Relaxed structures from a DFT study of interstitial B at the Σ5 (310)[001] symmetric tilt grain boundary in L12 Al3Sc

They can include metastable forms and reference structures, such as a clean host or a free molecule. Learned potentials proposed many of the starting structures, and made any amorphous part.

A slab (Al132BSc44), relaxed in r2SCAN with the first 24 atoms held:
177
Lattice="8.1732 0 0 4.0866 12.923 0 0 0 42.1" pbc="T T F"
Al 3.065 2.261 19.645
Al 7.152 2.261 19.645
Al 3.065 8.894 19.55
Al 7.152 8.894 19.55
Sc 5.108 10.706 20.662
Sc 9.195 10.706 20.662
Al 7.152 12.741 20.888
Al 11.238 12.741 20.888
Sc 5.108 3.992 20.997
Sc 9.195 3.992 20.997
Al 3.065 6.126 21.046
Al 7.152 6.126 21.046
Al 3.065 8.679 22.084
Al 7.152 8.679 22.084
Al 3.065 2.187 22.296
Al 7.152 2.187 22.296
Al 5.108 6.667 22.637
Al 9.195 6.667 22.637
Al 1.022 0.276 22.675
Al 5.108 0.276 22.675
Al 3.065 4.716 23.289
Al 7.152 4.716 23.289
Sc 7.152 11.261 23.374
Sc 11.238 11.261 23.374
B 3.06 5.946 6.335
Al 5.069 6.805 6.384
Al 9.23 6.811 6.361
Sc 3.065 8.813 6.572
Sc 7.15 8.908 6.596
Al 1.61 4.391 7.324
Al 4.48 4.378 7.311
Al 5.082 10.773 7.542
Al 9.222 10.769 7.547
Al 7.16 6.252 8.019
Al 7.151 12.492 8.039
Al 11.237 12.517 8.061
Al 3.062 6.484 8.394
Sc 1.041 1.686 8.594
Sc 5.088 1.69 8.595
Al 5.159 8.237 8.765
Al 9.141 8.235 8.762
Al 7.153 3.618 9.265
Al 11.24 9.976 9.377
Al 7.152 10.053 9.388
Al 3.06 3.619 9.496
Al 5.107 11.987 10.017
Al 9.195 11.988 10.018
Sc 5.16 5.578 10.109
Sc 9.143 5.579 10.12
Al 3.064 1.004 10.597
Al 7.152 0.999 10.586
Al 7.152 7.518 10.742
Al 3.067 7.51 10.844
Al 0.985 2.959 11.287
Al 5.145 2.96 11.287
Sc 5.113 9.422 11.455
Sc 9.192 9.421 11.455
Al 3.067 4.883 12.024
Al 7.15 4.9 12.028
Al 7.153 11.373 11.989
Al 11.239 11.373 11.968
Sc 1.022 0.376 12.593
Sc 5.108 0.377 12.592
Al 5.117 6.836 12.709
Al 9.188 6.837 12.711
Al 3.066 2.324 13.244
Al 7.151 2.315 13.263
Al 3.065 8.794 13.371
Al 7.151 8.778 13.357
Sc 5.111 4.249 13.973
Sc 9.193 4.249 13.972
Al 5.111 10.736 13.969
Al 9.194 10.736 13.969
Al 3.066 6.201 14.618
Al 7.151 6.196 14.626
Al 7.152 12.666 14.569
Al 11.238 12.661 14.568
Al 1.024 1.674 15.207
Al 5.106 1.674 15.207
Sc 5.109 8.144 15.297
Sc 9.196 8.143 15.296
Al 3.065 3.624 15.899
Al 7.152 3.623 15.901
Al 7.152 10.088 15.927
Al 11.238 10.09 15.932
Sc 5.109 12.037 16.529
Sc 9.195 12.037 16.529
Al 5.109 5.562 16.611
Al 9.195 5.563 16.61
Al 3.064 1.028 17.148
Al 7.151 1.029 17.145
Al 3.065 7.456 17.231
Al 7.151 7.462 17.231
Sc 1.022 2.962 17.763
Sc 5.108 2.962 17.764
Al 5.109 9.495 17.878
Al 9.195 9.494 17.878
Al 7.153 11.411 18.507
Al 11.239 11.413 18.507
Al 3.066 4.864 18.621
Al 7.152 4.864 18.62
Al 1.022 0.451 19.176
Al 5.109 0.451 19.176
Sc 5.108 6.91 19.229
Sc 9.196 6.909 19.229
Al 1.021 2.922 23.929
Al 5.107 2.922 23.929
Al 5.109 9.308 23.863
Al 9.196 9.308 23.864
Sc 3.065 7.353 24.644
Sc 7.152 7.353 24.644
Al 3.064 0.914 24.686
Al 7.151 0.914 24.686
Al 5.108 5.429 25.287
Al 9.194 5.429 25.287
Al 5.109 11.903 25.281
Al 9.196 11.903 25.281
Al 7.152 9.945 25.919
Al 11.239 9.945 25.919
Sc 3.063 3.515 25.957
Sc 7.15 3.515 25.957
Al 1.021 1.564 26.587
Al 5.107 1.564 26.587
Al 5.108 8.011 26.575
Al 9.195 8.011 26.575
Al 3.064 6.078 27.248
Al 7.15 6.078 27.248
Sc 7.152 12.54 27.221
Sc 11.239 12.54 27.221
Al 5.107 4.145 27.903
Al 9.194 4.145 27.903
Al 5.108 10.596 27.869
Al 9.195 10.596 27.869
Al 3.064 2.207 28.544
Al 7.15 2.207 28.544
Sc 3.065 8.653 28.532
Sc 7.151 8.653 28.532
Al 1.022 0.276 29.169
Al 5.109 0.275 29.169
Al 5.108 6.726 29.18
Al 9.194 6.726 29.18
Al 7.152 11.249 29.812
Al 11.239 11.249 29.812
Sc 3.064 4.79 29.866
Sc 7.151 4.79 29.866
Al 1.022 2.848 30.498
Al 5.109 2.848 30.498
Al 5.108 9.3 30.47
Al 9.194 9.3 30.47
Sc 3.065 0.906 31.114
Sc 7.152 0.906 31.114
Al 3.065 7.375 31.181
Al 7.151 7.375 31.181
Al 5.109 11.905 31.743
Al 9.195 11.905 31.743
Al 5.108 5.421 31.834
Al 9.195 5.421 31.834
Sc 7.152 9.972 32.369
Sc 11.239 9.972 32.369
Al 3.064 3.47 32.478
Al 7.151 3.47 32.478
Al 1.022 1.519 33.117
Al 5.108 1.519 33.117
Al 5.107 8.033 33.09
Al 9.194 8.033 33.09
Sc 3.064 6.074 33.779
Sc 7.151 6.074 33.779
Al 7.152 12.475 33.857
Al 11.238 12.475 33.857
Al 5.108 4.101 34.296
Al 9.194 4.101 34.296
Al 5.11 10.723 34.255
Al 9.197 10.723 34.255
Sc 3.064 2.187 35.084
Sc 7.151 2.187 35.084
Al 1.02 0.211 35.593
Al 5.106 0.211 35.593
